Relaxed structures from a DFT study of N2 adsorbed on Cu(111)

They can include metastable forms and reference structures, such as a clean host or a free molecule. Learned potentials proposed many of the starting structures, and made any amorphous part.

A slab (Cu64N2), relaxed in rev-vdW-DF2 with the first 32 atoms held:
66
Lattice="10.2041 0 0 -5.102 8.837 0 0 0 22.5" pbc="T T F"
Cu 1.276 0.736 6
Cu 3.826 0.736 6
Cu 6.378 0.736 6
Cu 8.929 0.736 6
Cu 0 2.946 6
Cu 2.551 2.946 6
Cu 5.102 2.946 6
Cu 7.653 2.946 6
Cu -1.276 5.155 6
Cu 1.275 5.155 6
Cu 3.826 5.155 6
Cu 6.378 5.155 6
Cu -2.551 7.364 6
Cu 0 7.364 6
Cu 2.551 7.364 6
Cu 5.102 7.364 6
Cu 0 0 8.083
Cu 2.551 0 8.083
Cu 5.102 0 8.083
Cu 7.653 0 8.083
Cu -1.276 2.209 8.083
Cu 1.275 2.209 8.083
Cu 3.826 2.209 8.083
Cu 6.378 2.209 8.083
Cu -2.551 4.418 8.083
Cu 0 4.418 8.083
Cu 2.551 4.418 8.083
Cu 5.102 4.418 8.083
Cu -3.827 6.628 8.083
Cu -1.276 6.628 8.083
Cu 1.276 6.628 8.083
Cu 3.826 6.628 8.083
Cu 2.518 1.495 10.139
Cu 5.067 1.496 10.139
Cu -1.31 3.703 10.143
Cu 1.245 3.703 10.14
Cu 3.792 3.703 10.145
Cu 6.34 3.702 10.139
Cu -2.586 5.911 10.147
Cu -0.034 5.911 10.149
Cu 2.518 5.908 10.14
Cu 5.066 5.909 10.139
Cu -3.86 8.12 10.142
Cu -1.31 8.121 10.147
Cu 1.241 8.12 10.144
Cu -0.051 1.486 10.177
Cu 7.634 1.484 10.178
Cu 3.791 8.139 10.177
Cu 1.26 0.759 12.187
Cu 3.784 0.763 12.207
Cu 6.308 0.757 12.188
Cu -0.032 2.995 12.186
Cu 2.511 2.972 12.205
Cu 5.057 2.972 12.202
Cu 7.6 2.997 12.187
Cu -1.319 5.186 12.21
Cu 1.234 5.18 12.21
Cu 3.784 5.177 12.205
Cu 6.334 5.18 12.207
Cu -2.589 7.386 12.208
Cu -0.048 7.387 12.21
Cu 2.493 7.369 12.187
Cu 5.075 7.368 12.187
Cu 8.886 0.762 12.347
N 8.889 0.775 14.352
N 8.89 0.79 15.46

A slab (Cu64N2), relaxed in rev-vdW-DF2 with the first 32 atoms held:
66
Lattice="10.2041 0 0 -5.102 8.837 0 0 0 22.5" pbc="T T F"
Cu 1.276 0.736 6
Cu 3.826 0.736 6
Cu 6.378 0.736 6
Cu 8.929 0.736 6
Cu 0 2.946 6
Cu 2.551 2.946 6
Cu 5.102 2.946 6
Cu 7.653 2.946 6
Cu -1.276 5.155 6
Cu 1.275 5.155 6
Cu 3.826 5.155 6
Cu 6.378 5.155 6
Cu -2.551 7.364 6
Cu 0 7.364 6
Cu 2.551 7.364 6
Cu 5.102 7.364 6
Cu 0 0 8.083
Cu 2.551 0 8.083
Cu 5.102 0 8.083
Cu 7.653 0 8.083
Cu -1.276 2.209 8.083
Cu 1.275 2.209 8.083
Cu 3.826 2.209 8.083
Cu 6.378 2.209 8.083
Cu -2.551 4.418 8.083
Cu 0 4.418 8.083
Cu 2.551 4.418 8.083
Cu 5.102 4.418 8.083
Cu -3.827 6.628 8.083
Cu -1.276 6.628 8.083
Cu 1.276 6.628 8.083
Cu 3.826 6.628 8.083
Cu -0.033 1.492 10.149
Cu 2.517 1.492 10.149
Cu 5.069 1.492 10.149
Cu 7.62 1.492 10.149
Cu -1.309 3.701 10.149
Cu 1.242 3.701 10.149
Cu 3.793 3.701 10.149
Cu 6.344 3.701 10.15
Cu -2.585 5.91 10.148
Cu -0.033 5.911 10.149
Cu 2.518 5.91 10.149
Cu 5.069 5.91 10.149
Cu -3.86 8.12 10.148
Cu -1.309 8.12 10.149
Cu 1.243 8.12 10.15
Cu 3.794 8.12 10.149
Cu 1.236 0.76 12.209
Cu 3.786 0.76 12.208
Cu 6.338 0.76 12.209
Cu 8.889 0.76 12.209
Cu -0.04 2.969 12.21
Cu 2.511 2.969 12.21
Cu 5.062 2.969 12.21
Cu 7.613 2.969 12.21
Cu -1.316 5.178 12.206
Cu 1.236 5.178 12.209
Cu 3.787 5.178 12.21
Cu 6.338 5.178 12.21
Cu -2.592 7.387 12.206
Cu -0.04 7.387 12.209
Cu 2.512 7.387 12.209
Cu 5.062 7.388 12.21
N -0.455 7.299 15.662
N -1.347 6.838 16.114

A slab (Cu64N2), relaxed in rev-vdW-DF2 with the first 32 atoms held:
66
Lattice="10.2041 0 0 -5.102 8.837 0 0 0 22.5" pbc="T T F"
Cu 1.276 0.736 6
Cu 3.826 0.736 6
Cu 6.378 0.736 6
Cu 8.929 0.736 6
Cu 0 2.946 6
Cu 2.551 2.946 6
Cu 5.102 2.946 6
Cu 7.653 2.946 6
Cu -1.276 5.155 6
Cu 1.275 5.155 6
Cu 3.826 5.155 6
Cu 6.378 5.155 6
Cu -2.551 7.364 6
Cu 0 7.364 6
Cu 2.551 7.364 6
Cu 5.102 7.364 6
Cu 0 0 8.083
Cu 2.551 0 8.083
Cu 5.102 0 8.083
Cu 7.653 0 8.083
Cu -1.276 2.209 8.083
Cu 1.275 2.209 8.083
Cu 3.826 2.209 8.083
Cu 6.378 2.209 8.083
Cu -2.551 4.418 8.083
Cu 0 4.418 8.083
Cu 2.551 4.418 8.083
Cu 5.102 4.418 8.083
Cu -3.827 6.628 8.083
Cu -1.276 6.628 8.083
Cu 1.276 6.628 8.083
Cu 3.826 6.628 8.083
Cu -0.033 1.492 10.149
Cu 2.518 1.492 10.15
Cu 5.069 1.491 10.148
Cu 7.62 1.491 10.149
Cu -1.308 3.701 10.149
Cu 1.242 3.701 10.149
Cu 3.793 3.701 10.148
Cu 6.345 3.701 10.149
Cu -2.584 5.91 10.15
Cu -0.033 5.91 10.149
Cu 2.517 5.911 10.149
Cu 5.069 5.91 10.149
Cu -3.86 8.12 10.15
Cu -1.309 8.12 10.149
Cu 1.242 8.119 10.149
Cu 3.793 8.12 10.149
Cu 1.236 0.759 12.21
Cu 3.787 0.759 12.21
Cu 6.338 0.759 12.209
Cu 8.889 0.759 12.21
Cu -0.04 2.969 12.21
Cu 2.511 2.969 12.21
Cu 5.062 2.967 12.204
Cu 7.614 2.968 12.207
Cu -1.315 5.178 12.209
Cu 1.236 5.178 12.21
Cu 3.786 5.178 12.207
Cu 6.338 5.178 12.209
Cu -2.591 7.387 12.209
Cu -0.04 7.387 12.21
Cu 2.511 7.387 12.21
Cu 5.062 7.388 12.209
N 6.036 4.69 15.645
N 5.512 3.821 16.07

A slab (Cu64N2), relaxed in rev-vdW-DF2 with the first 32 atoms held:
66
Lattice="10.2041 0 0 -5.102 8.837 0 0 0 22.5" pbc="T T F"
Cu 1.276 0.736 6
Cu 3.826 0.736 6
Cu 6.378 0.736 6
Cu 8.929 0.736 6
Cu 0 2.946 6
Cu 2.551 2.946 6
Cu 5.102 2.946 6
Cu 7.653 2.946 6
Cu -1.276 5.155 6
Cu 1.275 5.155 6
Cu 3.826 5.155 6
Cu 6.378 5.155 6
Cu -2.551 7.364 6
Cu 0 7.364 6
Cu 2.551 7.364 6
Cu 5.102 7.364 6
Cu 0 0 8.083
Cu 2.551 0 8.083
Cu 5.102 0 8.083
Cu 7.653 0 8.083
Cu -1.276 2.209 8.083
Cu 1.275 2.209 8.083
Cu 3.826 2.209 8.083
Cu 6.378 2.209 8.083
Cu -2.551 4.418 8.083
Cu 0 4.418 8.083
Cu 2.551 4.418 8.083
Cu 5.102 4.418 8.083
Cu -3.827 6.628 8.083
Cu -1.276 6.628 8.083
Cu 1.276 6.628 8.083
Cu 3.826 6.628 8.083
Cu -0.033 1.492 10.149
Cu 2.518 1.492 10.15
Cu 5.069 1.491 10.149
Cu 7.62 1.491 10.149
Cu -1.308 3.701 10.149
Cu 1.242 3.701 10.149
Cu 3.793 3.701 10.149
Cu 6.345 3.701 10.149
Cu -2.584 5.91 10.15
Cu -0.033 5.911 10.149
Cu 2.518 5.911 10.149
Cu 5.069 5.911 10.15
Cu -3.86 8.12 10.149
Cu -1.308 8.12 10.149
Cu 1.242 8.119 10.149
Cu 3.793 8.12 10.149
Cu 1.236 0.76 12.21
Cu 3.787 0.759 12.21
Cu 6.338 0.759 12.21
Cu 8.889 0.759 12.21
Cu -0.04 2.969 12.21
Cu 2.511 2.969 12.21
Cu 5.061 2.968 12.205
Cu 7.614 2.968 12.206
Cu -1.315 5.178 12.208
Cu 1.236 5.178 12.21
Cu 3.786 5.178 12.208
Cu 6.338 5.178 12.209
Cu -2.591 7.388 12.209
Cu -0.04 7.387 12.209
Cu 2.511 7.387 12.209
Cu 5.062 7.388 12.209
N 6.295 4.665 15.646
N 6.153 3.675 16.107

A slab (Cu64N2), relaxed in rev-vdW-DF2 with the first 32 atoms held:
66
Lattice="10.2041 0 0 -5.102 8.837 0 0 0 22.5" pbc="T T F"
Cu 1.276 0.736 6
Cu 3.826 0.736 6
Cu 6.378 0.736 6
Cu 8.929 0.736 6
Cu 0 2.946 6
Cu 2.551 2.946 6
Cu 5.102 2.946 6
Cu 7.653 2.946 6
Cu -1.276 5.155 6
Cu 1.275 5.155 6
Cu 3.826 5.155 6
Cu 6.378 5.155 6
Cu -2.551 7.364 6
Cu 0 7.364 6
Cu 2.551 7.364 6
Cu 5.102 7.364 6
Cu 0 0 8.083
Cu 2.551 0 8.083
Cu 5.102 0 8.083
Cu 7.653 0 8.083
Cu -1.276 2.209 8.083
Cu 1.275 2.209 8.083
Cu 3.826 2.209 8.083
Cu 6.378 2.209 8.083
Cu -2.551 4.418 8.083
Cu 0 4.418 8.083
Cu 2.551 4.418 8.083
Cu 5.102 4.418 8.083
Cu -3.827 6.628 8.083
Cu -1.276 6.628 8.083
Cu 1.276 6.628 8.083
Cu 3.826 6.628 8.083
Cu -0.033 1.492 10.149
Cu 2.518 1.492 10.149
Cu 5.069 1.492 10.149
Cu 7.62 1.492 10.15
Cu -1.309 3.701 10.149
Cu 1.243 3.701 10.149
Cu 3.793 3.701 10.149
Cu 6.344 3.701 10.149
Cu -2.584 5.911 10.148
Cu -0.032 5.911 10.149
Cu 2.518 5.91 10.149
Cu 5.068 5.911 10.148
Cu -3.86 8.12 10.149
Cu -1.309 8.12 10.15
Cu 1.242 8.119 10.149
Cu 3.793 8.119 10.149
Cu 1.236 0.759 12.21
Cu 3.786 0.759 12.21
Cu 6.337 0.759 12.209
Cu 8.889 0.759 12.209
Cu -0.039 2.969 12.209
Cu 2.511 2.969 12.21
Cu 5.061 2.969 12.208
Cu 7.613 2.969 12.209
Cu -1.315 5.178 12.206
Cu 1.236 5.178 12.21
Cu 3.787 5.178 12.209
Cu 6.337 5.179 12.205
Cu -2.591 7.387 12.21
Cu -0.04 7.387 12.21
Cu 2.511 7.387 12.209
Cu 5.062 7.387 12.21
N 7.478 3.365 15.637
N 7.355 4.354 16.105
